Relaxed structures from a DFT study of the reaction O-H* + Ir(acac)3 → O-Ir(acac)2* + Hacac (first ligand exchange) on hydroxylated monoclinic HfO2(-111), with 2.3 terminal OH and 2.3 bridging OH per nm²

They can include metastable forms and reference structures, such as a clean host or a free molecule. Learned potentials proposed many of the starting structures, and made any amorphous part.

A slab (C15H33Hf36IrO84), relaxed in r2SCAN+rVV10 with the first 45 atoms held:
169
Lattice="11.8704 0 0 -4.9449 11.0328 0 0 0 30" pbc="T T F"
H 5.751 0.775 6.004
H 0.148 4.439 6
H 6.411 8.122 6.001
O 6.536 0.742 6.556
O 0.933 4.409 6.553
O 7.196 8.091 6.554
H 7.313 2.317 6.789
H 1.708 5.995 6.787
H -3.897 9.674 6.787
O 7.827 3.063 7.194
O 2.221 6.74 7.193
O -3.384 10.418 7.194
O 10.59 0.437 7.717
O 4.985 4.115 7.717
O -0.62 7.793 7.717
O 4.18 0.523 7.891
O -1.425 4.201 7.891
O 4.84 7.878 7.891
O 1.743 1.992 8.309
Hf 9.5 2.307 8.263
O 8.008 5.67 8.308
Hf 3.895 5.984 8.263
O 2.403 9.348 8.307
Hf -1.71 9.662 8.263
Hf 6.26 0.164 8.485
O 8.253 0.694 8.528
Hf 3.756 2.563 8.468
Hf 0.655 3.841 8.484
O 2.648 4.372 8.528
Hf -1.849 6.241 8.467
Hf 6.92 7.519 8.484
O -2.957 8.05 8.527
Hf 4.416 9.918 8.467
Hf 0.508 0.409 8.787
Hf 6.774 4.087 8.787
Hf 1.168 7.764 8.787
O 5.817 2.115 9.188
O 0.213 5.793 9.187
O 6.478 9.47 9.187
O -0.555 2.245 9.378
O 5.71 5.923 9.378
O 0.105 9.6 9.378
O 8.502 3.201 9.729
O 2.897 6.879 9.728
O -2.708 10.556 9.728
O 3.699 2.766 10.435
O -1.907 6.447 10.436
O 4.359 10.12 10.434
O 6.614 0.148 10.785
O 1.007 3.829 10.787
O 7.274 7.5 10.789
O 0.204 0.299 10.937
O 6.471 3.978 10.939
O 0.866 7.654 10.94
Hf 5.491 1.976 11.297
Hf -0.117 5.657 11.297
Hf 6.153 9.331 11.297
Hf -0.267 2.276 11.544
Hf 0.394 9.632 11.543
O 4.224 0.414 11.617
O -1.381 4.091 11.62
Hf 5.997 5.955 11.556
O 4.887 7.766 11.619
O 9.625 1.681 11.675
O 4.021 5.358 11.678
O -1.582 9.038 11.683
Hf 8.51 3.494 11.75
Hf 2.911 7.171 11.752
Hf -2.701 10.848 11.753
Hf 8.362 0.118 11.986
Hf 2.757 3.793 11.983
Hf -2.852 7.478 11.993
O 1.769 1.794 12.351
O 8.033 5.471 12.358
O 2.438 9.145 12.354
O 7.236 1.951 12.504
O 1.633 5.629 12.509
O -3.974 9.306 12.5
O 4.554 3.008 12.848
O -1.058 6.683 12.848
O 5.212 10.361 12.847
O -0.283 2.526 13.574
O 5.979 6.211 13.595
O 0.406 9.914 13.566
O 8.799 3.52 13.92
O 3.209 7.201 13.928
O -2.414 10.891 13.926
O 2.427 3.653 14.076
O -3.192 7.328 14.095
O 3.087 11.019 14.083
Hf 1.468 1.679 14.509
Hf 7.741 5.354 14.505
Hf 2.136 9.036 14.503
O 5.596 1.396 14.746
O -0.006 5.063 14.737
Hf 7.589 1.926 14.808
Hf 4.493 3.21 14.812
Hf 1.985 5.596 14.792
Hf -1.111 6.888 14.811
O 6.252 8.744 14.76
Hf -3.61 9.277 14.835
Hf 5.156 10.567 14.81
O 0.239 0.094 15.01
Hf -1.258 3.464 15.033
O 6.509 3.771 15.022
O 0.913 7.443 15.007
Hf -0.601 10.819 15.024
Hf 5.006 7.15 15.067
O -1.5 8.907 15.319
O 9.66 1.569 15.418
O 4.052 5.241 15.418
O 3.261 1.667 15.58
O -2.341 5.331 15.574
O 3.919 9.032 15.568
O 0.411 2.71 16.094
O 6.697 6.372 16.105
O 1.077 10.081 16.097
H 0.939 3.472 16.477
H 1.593 10.838 16.487
H 7.227 7.04 16.587
O 7.304 1.338 16.745
O 1.697 4.923 16.709
O -3.735 8.839 16.756
H 2.5 4.87 17.234
H 2.741 7.22 17.227
H 8.106 1.248 17.268
H 7.457 9.052 17.412
H 1.78 0.208 17.734
H 1.549 8.466 17.672
H 0.207 0.959 17.91
H 7.335 4.269 17.851
H 8.641 5.448 18.056
C 2.291 7.767 18.053
C 1.072 0.604 18.468
C 7.912 4.839 18.586
H 1.78 7.026 18.676
O 4.519 7.902 18.748
C 3.356 8.429 18.859
H 1.546 1.437 18.983
O 6.69 9.758 18.974
H 8.422 4.123 19.233
O 7.07 6.959 19.16
C 6.988 5.706 19.39
C -4.252 10.538 19.409
H 1.994 9.876 19.553
C 3.001 9.502 19.685
Ir 5.924 8.294 20.131
C 6.125 5.088 20.306
H 6.187 4.009 20.354
C -3.575 10.411 20.621
C 3.757 10.102 20.695
H 2.132 0.121 20.813
H 7.145 0.508 21.105
O 4.915 9.735 21.09
C 5.215 5.696 21.171
H 8.808 1.093 21.341
O 4.999 6.951 21.289
C 8.14 0.237 21.452
O 7.285 8.476 21.588
C -3.727 9.417 21.596
H 3.323 5.042 21.897
H 4.585 3.791 21.969
C 4.381 4.852 22.089
H 3.159 11.03 22.516
H -2.233 8.481 22.784
C -2.818 9.403 22.789
H -2.141 10.254 22.801
H 4.575 5.143 23.123
H -3.417 9.398 23.701

A slab (C15H33Hf36IrO84), relaxed in r2SCAN+rVV10 with the first 45 atoms held:
169
Lattice="11.8704 0 0 -4.9449 11.0328 0 0 0 30" pbc="T T F"
H 5.751 0.775 6.004
H 0.148 4.439 6
H 6.411 8.122 6.001
O 6.536 0.742 6.556
O 0.933 4.409 6.553
O 7.196 8.091 6.554
H 7.313 2.317 6.789
H 1.708 5.995 6.787
H -3.897 9.674 6.787
O 7.827 3.063 7.194
O 2.221 6.74 7.193
O -3.384 10.418 7.194
O 10.59 0.437 7.717
O 4.985 4.115 7.717
O -0.62 7.793 7.717
O 4.18 0.523 7.891
O -1.425 4.201 7.891
O 4.84 7.878 7.891
O 1.743 1.992 8.309
Hf 9.5 2.307 8.263
O 8.008 5.67 8.308
Hf 3.895 5.984 8.263
O 2.403 9.348 8.307
Hf -1.71 9.662 8.263
Hf 6.26 0.164 8.485
O 8.253 0.694 8.528
Hf 3.756 2.563 8.468
Hf 0.655 3.841 8.484
O 2.648 4.372 8.528
Hf -1.849 6.241 8.467
Hf 6.92 7.519 8.484
O -2.957 8.05 8.527
Hf 4.416 9.918 8.467
Hf 0.508 0.409 8.787
Hf 6.774 4.087 8.787
Hf 1.168 7.764 8.787
O 5.817 2.115 9.188
O 0.213 5.793 9.187
O 6.478 9.47 9.187
O -0.555 2.245 9.378
O 5.71 5.923 9.378
O 0.105 9.6 9.378
O 8.502 3.201 9.729
O 2.897 6.879 9.728
O -2.708 10.556 9.728
O 3.698 2.763 10.431
O -1.906 6.448 10.433
O 4.366 10.125 10.435
O 6.613 0.146 10.796
O 1.009 3.826 10.782
O 7.277 7.514 10.792
O 0.207 0.296 10.941
O 6.466 3.975 10.937
O 0.862 7.66 10.946
Hf 5.492 1.974 11.29
Hf -0.111 5.657 11.291
Hf 6.153 9.333 11.292
Hf -0.267 2.277 11.538
O 4.222 0.412 11.609
O -1.384 4.09 11.6
Hf 5.993 5.96 11.551
O 4.885 7.768 11.599
Hf 0.386 9.639 11.599
O 9.628 1.674 11.682
Hf 8.512 3.489 11.742
O 4.024 5.358 11.679
O -1.591 9.036 11.693
Hf 2.906 7.174 11.753
Hf -2.687 10.855 11.757
Hf 8.361 0.113 11.984
Hf 2.755 3.8 11.974
Hf -2.846 7.469 11.983
O 1.773 1.794 12.349
O 8.028 5.467 12.334
O 2.437 9.15 12.348
O 7.23 1.949 12.507
O 1.627 5.636 12.495
O -3.975 9.314 12.532
O 4.552 2.993 12.839
O -1.063 6.668 12.844
O 5.214 10.329 12.856
O -0.271 2.561 13.561
O 5.989 6.252 13.589
O 0.377 9.906 13.627
O 8.813 3.516 13.902
O 3.218 7.18 13.921
O -2.381 10.898 13.957
O 2.425 3.689 14.054
O -3.197 7.321 14.076
O 3.097 11.027 14.074
Hf 1.47 1.693 14.495
Hf 7.751 5.345 14.473
Hf 2.113 9.033 14.482
Hf 7.589 1.923 14.782
Hf 4.495 3.231 14.793
O -0.002 5.065 14.755
Hf 1.99 5.608 14.798
Hf -1.113 6.882 14.806
Hf -3.598 9.295 14.751
Hf 5.161 10.568 14.813
O 5.591 1.395 14.852
O 6.298 8.756 14.879
O 0.242 0.109 14.953
Hf -1.256 3.472 15.021
O 6.516 3.756 14.96
O 0.907 7.439 15.008
Hf 5.019 7.151 15.09
Hf -0.627 10.851 15.228
O -1.553 8.868 15.336
O 9.683 1.57 15.402
O 4.055 5.245 15.443
O 3.234 1.751 15.531
O 3.928 9.013 15.512
O -2.35 5.323 15.574
O 6.688 6.261 16.046
O 0.405 2.713 16.11
O 1.202 10.048 16.095
H 0.93 3.469 16.489
H 1.708 10.794 16.492
O 1.714 4.995 16.739
O 7.433 1.394 16.761
H 7.17 6.561 16.837
O -3.678 9.019 16.828
H 8.328 1.302 17.102
H -2.765 9.16 17.139
H 2.543 4.907 17.218
O -1.143 10.82 17.347
H 5.569 1.727 17.664
H 3.145 7.23 17.656
H 3.977 2.516 17.783
H 2.296 8.787 17.816
H 7.133 4.224 17.916
H 10.855 1.975 18.016
O 5.434 8.102 17.988
C 3.096 8.165 18.216
C 4.418 8.862 18.218
C 4.666 1.818 18.273
C 3.951 0.501 18.388
H 8.802 4.45 18.408
O 7.808 6.789 18.404
C 4.466 10.232 18.497
Ir 7.261 8.706 18.62
H 3.502 10.719 18.578
C 10.537 0.008 18.713
C 7.771 4.483 18.768
O 6.801 10.638 18.792
C 10.382 1.489 18.876
H 9.339 1.79 18.946
O -2.73 9.284 19.126
H 4.927 2.223 19.249
C 7.443 5.87 19.222
H 2.846 7.904 19.25
H 7.621 3.746 19.553
C 3.44 0.169 19.658
H 10.921 1.818 19.766
C -2.423 10.201 19.967
C 6.773 6.083 20.43
O 6.431 8.452 20.426
H 3.677 0.859 20.456
H 6.566 5.2 21.019
C 6.321 7.296 20.96
H -4.136 10.419 21.213
C -3.075 10.187 21.317
H -3.011 9.182 21.74
H -2.613 10.903 21.993
H 4.644 7.774 22.178
C 5.627 7.313 22.29
H 5.516 6.316 22.709
H 6.193 7.935 22.986

A slab (C15H33Hf36IrO84), relaxed in r2SCAN+rVV10 with the first 45 atoms held:
169
Lattice="11.8704 0 0 -4.9449 11.0328 0 0 0 30" pbc="T T F"
H 5.751 0.775 6.004
H 0.148 4.439 6
H 6.411 8.122 6.001
O 6.536 0.742 6.556
O 0.933 4.409 6.553
O 7.196 8.091 6.554
H 7.313 2.317 6.789
H 1.708 5.995 6.787
H -3.897 9.674 6.787
O 7.827 3.063 7.194
O 2.221 6.74 7.193
O -3.384 10.418 7.194
O 10.59 0.437 7.717
O 4.985 4.115 7.717
O -0.62 7.793 7.717
O 4.18 0.523 7.891
O -1.425 4.201 7.891
O 4.84 7.878 7.891
O 1.743 1.992 8.309
Hf 9.5 2.307 8.263
O 8.008 5.67 8.308
Hf 3.895 5.984 8.263
O 2.403 9.348 8.307
Hf -1.71 9.662 8.263
Hf 6.26 0.164 8.485
O 8.253 0.694 8.528
Hf 3.756 2.563 8.468
Hf 0.655 3.841 8.484
O 2.648 4.372 8.528
Hf -1.849 6.241 8.467
Hf 6.92 7.519 8.484
O -2.957 8.05 8.527
Hf 4.416 9.918 8.467
Hf 0.508 0.409 8.787
Hf 6.774 4.087 8.787
Hf 1.168 7.764 8.787
O 5.817 2.115 9.188
O 0.213 5.793 9.187
O 6.478 9.47 9.187
O -0.555 2.245 9.378
O 5.71 5.923 9.378
O 0.105 9.6 9.378
O 8.502 3.201 9.729
O 2.897 6.879 9.728
O -2.708 10.556 9.728
O 3.698 2.768 10.433
O -1.906 6.447 10.432
O 4.367 10.128 10.435
O 6.613 0.149 10.797
O 1.011 3.826 10.783
O 7.277 7.513 10.791
O 0.207 0.296 10.941
O 6.465 3.975 10.937
O 0.863 7.66 10.947
Hf 5.491 1.976 11.292
Hf -0.108 5.656 11.289
Hf 6.152 9.334 11.292
Hf -0.267 2.277 11.537
O 4.222 0.412 11.606
O -1.382 4.089 11.6
Hf 5.992 5.961 11.552
O 4.883 7.769 11.595
Hf 0.387 9.641 11.599
O 9.629 1.675 11.684
Hf 8.512 3.489 11.741
O 4.024 5.359 11.686
O -1.59 9.034 11.693
Hf 2.905 7.175 11.753
Hf -2.686 10.852 11.755
Hf 8.361 0.114 11.984
Hf 2.754 3.802 11.983
Hf -2.848 7.467 11.979
O 1.775 1.792 12.347
O 8.029 5.465 12.333
O 2.438 9.153 12.346
O 7.231 1.951 12.508
O 1.626 5.636 12.5
O -3.975 9.313 12.53
O 4.546 2.99 12.844
O -1.063 6.661 12.839
O 5.214 10.329 12.856
O -0.266 2.563 13.563
O 6 6.268 13.586
O 0.379 9.909 13.626
O 8.82 3.518 13.902
O 3.217 7.193 13.924
O -2.378 10.893 13.953
O 2.41 3.684 14.069
O -3.194 7.322 14.072
O 3.101 11.03 14.077
Hf 1.479 1.684 14.486
Hf 7.751 5.347 14.473
Hf 2.116 9.037 14.483
Hf 7.591 1.923 14.788
Hf 4.494 3.23 14.799
O 0.001 5.068 14.789
Hf 2.012 5.616 14.811
Hf -1.113 6.886 14.795
Hf -3.597 9.294 14.751
Hf 5.164 10.567 14.815
O 5.598 1.391 14.856
O 6.3 8.757 14.88
O 0.244 0.109 14.951
Hf -1.256 3.472 15.015
O 6.52 3.754 14.954
O 0.904 7.443 15.001
Hf 5.02 7.151 15.092
Hf -0.624 10.851 15.23
O -1.551 8.867 15.336
O 9.692 1.575 15.408
O 4.071 5.232 15.383
O 3.235 1.741 15.528
O 3.931 9.016 15.515
O -2.35 5.327 15.576
O 6.689 6.26 16.046
O 0.419 2.707 16.12
O 1.202 10.044 16.099
H 0.982 3.412 16.501
H 1.707 10.788 16.501
O 7.436 1.393 16.764
O 1.825 5.197 16.799
H 7.169 6.56 16.84
O -3.675 9.022 16.828
H 8.329 1.302 17.112
H -2.764 9.169 17.142
H 1.009 5.473 17.225
O -1.14 10.828 17.347
H 5.525 1.764 17.613
H 3.168 7.159 17.708
H 3.942 2.562 17.83
H 2.307 8.725 17.79
H 7.073 4.231 17.916
H 10.778 1.966 18.018
O 5.442 8.091 17.984
C 3.105 8.121 18.221
C 4.417 8.835 18.22
C 4.649 1.843 18.261
C 3.94 0.523 18.38
H 8.755 4.435 18.371
O 7.812 6.79 18.406
C 4.452 10.207 18.503
Ir 7.261 8.709 18.618
H 3.483 10.684 18.588
C 5.569 11.026 18.717
C 7.733 4.482 18.754
O 6.784 10.638 18.787
C 10.342 1.47 18.892
H 9.297 1.755 18.996
O -2.734 9.3 19.13
H 4.958 2.222 19.235
C 7.428 5.871 19.216
H 2.842 7.905 19.263
H 7.591 3.745 19.541
C 3.418 0.202 19.649
H 10.905 1.804 19.765
C -2.438 10.23 19.962
H 3.644 0.903 20.441
C 6.754 6.084 20.421
O 6.429 8.456 20.423
H 6.531 5.2 21.002
C 6.309 7.3 20.953
H -4.161 10.437 21.199
C -3.096 10.224 21.31
H -3.017 9.226 21.746
H -2.648 10.956 21.978
H 4.621 7.774 22.158
C 5.605 7.317 22.278
H 5.493 6.32 22.698
H 6.164 7.942 22.978

A slab (C15H33Hf36IrO84), relaxed in r2SCAN+rVV10 with the first 45 atoms held:
169
Lattice="11.8704 0 0 -4.9449 11.0328 0 0 0 30" pbc="T T F"
H 5.751 0.775 6.004
H 0.148 4.439 6
H 6.411 8.122 6.001
O 6.536 0.742 6.556
O 0.933 4.409 6.553
O 7.196 8.091 6.554
H 7.313 2.317 6.789
H 1.708 5.995 6.787
H -3.897 9.674 6.787
O 7.827 3.063 7.194
O 2.221 6.74 7.193
O -3.384 10.418 7.194
O 10.59 0.437 7.717
O 4.985 4.115 7.717
O -0.62 7.793 7.717
O 4.18 0.523 7.891
O -1.425 4.201 7.891
O 4.84 7.878 7.891
O 1.743 1.992 8.309
Hf 9.5 2.307 8.263
O 8.008 5.67 8.308
Hf 3.895 5.984 8.263
O 2.403 9.348 8.307
Hf -1.71 9.662 8.263
Hf 6.26 0.164 8.485
O 8.253 0.694 8.528
Hf 3.756 2.563 8.468
Hf 0.655 3.841 8.484
O 2.648 4.372 8.528
Hf -1.849 6.241 8.467
Hf 6.92 7.519 8.484
O -2.957 8.05 8.527
Hf 4.416 9.918 8.467
Hf 0.508 0.409 8.787
Hf 6.774 4.087 8.787
Hf 1.168 7.764 8.787
O 5.817 2.115 9.188
O 0.213 5.793 9.187
O 6.478 9.47 9.187
O -0.555 2.245 9.378
O 5.71 5.923 9.378
O 0.105 9.6 9.378
O 8.502 3.201 9.729
O 2.897 6.879 9.728
O -2.708 10.556 9.728
O 3.701 2.772 10.428
O -1.904 6.466 10.446
O 4.367 10.122 10.436
O 6.619 0.141 10.782
O 1.002 3.846 10.788
O 7.287 7.512 10.811
O 0.202 0.292 10.942
O 6.471 3.981 10.942
O 0.864 7.653 10.944
Hf 5.496 1.975 11.289
Hf -0.137 5.676 11.331
Hf 6.156 9.329 11.298
Hf -0.269 2.286 11.531
Hf 0.393 9.63 11.545
O 4.223 0.415 11.592
O -1.394 4.091 11.592
Hf 6.003 5.969 11.559
O 4.883 7.769 11.596
O 9.629 1.67 11.683
Hf 8.508 3.488 11.748
O 4.025 5.364 11.688
O -1.585 9.041 11.701
Hf -2.694 10.863 11.737
Hf 2.912 7.174 11.753
Hf 8.365 0.107 11.988
Hf 2.752 3.801 11.966
Hf -2.813 7.453 12.04
O 1.766 1.81 12.319
O 8.029 5.471 12.36
O 2.433 9.143 12.354
O 7.231 1.936 12.498
O 1.631 5.637 12.528
O -3.968 9.308 12.536
O 4.544 2.999 12.83
O -1.072 6.648 12.916
O 5.202 10.319 12.872
O -0.262 2.593 13.548
O 5.993 6.277 13.599
O 0.403 9.926 13.564
O 8.796 3.493 13.885
O 3.225 7.211 13.931
O -2.405 10.945 13.886
O 2.424 3.661 14.058
O 3.083 11.013 14.087
O -3.195 7.33 14.164
Hf 1.47 1.714 14.483
Hf 7.742 5.336 14.492
Hf 2.126 9.035 14.502
O 5.594 1.401 14.731
Hf -3.612 9.347 14.714
Hf 7.586 1.923 14.784
Hf 4.493 3.216 14.787
O -0.005 5.089 14.845
Hf 1.984 5.608 14.772
Hf 5.144 10.575 14.84
O 0.226 0.132 14.912
O 6.282 8.771 14.874
Hf -1.266 3.475 15.02
O 6.501 3.76 14.973
Hf -1.141 6.894 15.008
O 0.923 7.453 15.024
Hf -0.605 10.846 15.014
Hf 5.02 7.17 15.096
O -1.565 8.988 15.287
O 9.656 1.571 15.391
O 4.066 5.236 15.384
O 3.26 1.686 15.581
O 9.484 5.237 15.554
O 3.899 9.025 15.579
O 0.407 2.696 16.073
O 6.68 6.276 16.115
O 1.053 10.074 16.106
H 0.95 3.441 16.462
H 1.572 10.836 16.484
O 7.289 1.323 16.724
O 1.803 4.859 16.705
H 7.16 6.799 16.772
O -3.666 9.208 16.799
H 2.675 4.714 17.082
H -2.837 8.78 17.069
O -1.28 7.104 17.193
H 8.076 1.21 17.263
H 9.855 2.151 17.549
H 3.348 7.162 17.489
H 1.047 8.211 17.69
H 4.61 5.948 17.791
H 1.217 6.462 17.851
O 5.719 8.244 17.97
O 11.073 0.015 18.134
C 3.992 6.721 18.258
C -0.697 7.214 18.313
C 0.785 7.352 18.316
C -0.405 1.177 18.521
H 3.809 1.448 18.465
C 10.404 2.232 18.488
H -1.054 3.234 18.6
Ir 7.234 9.428 18.579
C 4.874 7.785 18.816
O 8.342 7.734 18.859
C 0.871 1.514 18.976
H 3.344 6.27 19.005
H 1.047 2.569 19.133
O -2.998 10.427 19.132
C 1.967 0.674 19.169
H 9.698 2.051 19.304
H 1.186 7.493 19.319
C 3.318 1.267 19.428
C -1.354 7.245 19.565
C -2.678 7.578 19.811
H 3.247 2.221 19.948
H 3.935 0.572 19.995
C 4.71 8.191 20.144
H -0.71 7.185 20.432
O 6.51 9.722 20.42
H 3.892 7.729 20.68
C 5.462 9.135 20.847
C -3.127 7.817 21.222
H 7.776 7.334 21.378
H -3.273 8.887 21.385
H -2.404 7.44 21.942
C 5.081 9.504 22.25
H 4.958 10.586 22.318
H 4.164 9.015 22.569
H 5.892 9.232 22.929

A slab (C15H33Hf36IrO84), relaxed in r2SCAN+rVV10 with the first 45 atoms held:
169
Lattice="11.8704 0 0 -4.9449 11.0328 0 0 0 30" pbc="T T F"
H 5.751 0.775 6.004
H 0.148 4.439 6
H 6.411 8.122 6.001
O 6.536 0.742 6.556
O 0.933 4.409 6.553
O 7.196 8.091 6.554
H 7.313 2.317 6.789
H 1.708 5.995 6.787
H -3.897 9.674 6.787
O 7.827 3.063 7.194
O 2.221 6.74 7.193
O -3.384 10.418 7.194
O 10.59 0.437 7.717
O 4.985 4.115 7.717
O -0.62 7.793 7.717
O 4.18 0.523 7.891
O -1.425 4.201 7.891
O 4.84 7.878 7.891
O 1.743 1.992 8.309
Hf 9.5 2.307 8.263
O 8.008 5.67 8.308
Hf 3.895 5.984 8.263
O 2.403 9.348 8.307
Hf -1.71 9.662 8.263
Hf 6.26 0.164 8.485
O 8.253 0.694 8.528
Hf 3.756 2.563 8.468
Hf 0.655 3.841 8.484
O 2.648 4.372 8.528
Hf -1.849 6.241 8.467
Hf 6.92 7.519 8.484
O -2.957 8.05 8.527
Hf 4.416 9.918 8.467
Hf 0.508 0.409 8.787
Hf 6.774 4.087 8.787
Hf 1.168 7.764 8.787
O 5.817 2.116 9.188
O 0.213 5.793 9.187
O 6.478 9.47 9.187
O -0.556 2.245 9.378
O 5.71 5.923 9.378
O 0.104 9.6 9.378
O 8.502 3.201 9.728
O 2.897 6.879 9.728
O -2.708 10.556 9.728
O 3.7 2.77 10.437
O -1.904 6.448 10.435
O 4.358 10.12 10.433
O 6.613 0.151 10.786
O 1.01 3.827 10.79
O 7.274 7.5 10.787
O 0.206 0.3 10.938
O 6.471 3.976 10.939
O 0.865 7.655 10.941
Hf 5.488 1.979 11.299
Hf -0.115 5.657 11.299
Hf 6.153 9.33 11.296
Hf -0.267 2.278 11.543
Hf 5.998 5.953 11.546
O 4.223 0.414 11.61
O -1.382 4.092 11.612
O 4.886 7.767 11.62
Hf 0.392 9.636 11.553
O 9.625 1.684 11.676
Hf 8.511 3.496 11.75
O 4.02 5.358 11.678
O -1.58 9.034 11.686
Hf 2.906 7.172 11.751
Hf -2.697 10.848 11.753
Hf 8.362 0.12 11.981
Hf 2.758 3.795 11.993
Hf -2.848 7.471 11.99
O 1.772 1.793 12.355
O 8.037 5.472 12.354
O 2.43 9.151 12.353
O 7.234 1.95 12.509
O 1.631 5.629 12.508
O -3.97 9.303 12.497
O 5.211 10.37 12.838
O 4.551 2.999 12.86
O -1.061 6.672 12.857
O -0.272 2.549 13.572
O 5.984 6.195 13.577
O 0.393 9.928 13.583
O 8.806 3.526 13.916
O 3.204 7.207 13.918
O -2.412 10.876 13.921
O 2.421 3.663 14.091
O -3.188 7.329 14.09
O 3.093 11.014 14.083
Hf 1.472 1.675 14.504
Hf 7.735 5.356 14.51
Hf 2.135 9.044 14.503
O 6.247 8.738 14.687
O 5.604 1.396 14.795
Hf 7.598 1.926 14.797
Hf 4.494 3.211 14.829
O -0.007 5.075 14.769
Hf 1.988 5.609 14.802
Hf -1.118 6.894 14.825
Hf -3.617 9.278 14.805
Hf 5.159 10.558 14.802
O 0.241 0.091 14.996
Hf -1.258 3.474 15.028
O 6.517 3.77 15.007
Hf 5.009 7.147 15.028
O 0.904 7.459 14.968
Hf -0.606 10.822 15.064
O 9.674 1.573 15.394
O 4.055 5.251 15.405
O -1.543 8.925 15.362
O 3.254 1.656 15.54
O -2.349 5.331 15.58
O 3.928 9.019 15.579
O 0.406 2.701 16.112
O 6.679 6.389 16.104
O 1.089 10.048 16.104
H 0.925 3.435 16.524
H 7.196 7.131 16.516
H 1.598 10.782 16.53
O 7.357 1.345 16.743
O 1.708 5.057 16.75
O 7.916 8.692 16.704
H 8.177 1.283 17.241
H 0.044 7.957 17.22
H 5.676 2.807 17.251
H 2.512 5.036 17.275
H 10.962 0.805 17.361
H 3.946 3.33 17.473
H -1.18 6.647 17.507
H -3.442 9.004 17.459
H 6.165 10.087 17.689
C 4.891 3.091 17.965
C -0.473 7.354 17.963
C 10.982 0.039 18.144
H 5.259 3.973 18.489
H 0.259 6.733 18.484
H 10.042 0.083 18.696
O 3.601 1.262 18.661
O -1.124 9.498 18.682
O -3.606 10.683 18.788
C 4.663 1.933 18.894
C -1.212 8.244 18.92
C 0.281 0.321 19.044
C 5.61 1.677 19.891
H 6.472 2.331 19.9
Ir -1.955 10.852 19.912
C 0.142 1.286 20.047
H -1.899 6.562 19.985
C -1.917 7.645 19.97
H 11.047 1.772 20.1
C 5.583 0.665 20.854
C 1.094 1.705 20.981
C -2.622 8.266 21.004
O -0.304 10.856 21.045
O 2.279 1.249 21.12
O -2.739 9.524 21.189
H 7.499 1.269 21.648
H 2.247 10.552 21.644
C 6.741 0.503 21.794
H -0.282 3.127 21.85
H 1.415 3.645 21.795
H 8.718 6.367 21.887
C 0.748 2.795 21.953
C -3.326 7.431 22.032
H 7.471 7.629 21.983
H 6.381 0.536 22.823
H 0.918 2.44 22.971
H -2.992 7.724 23.028
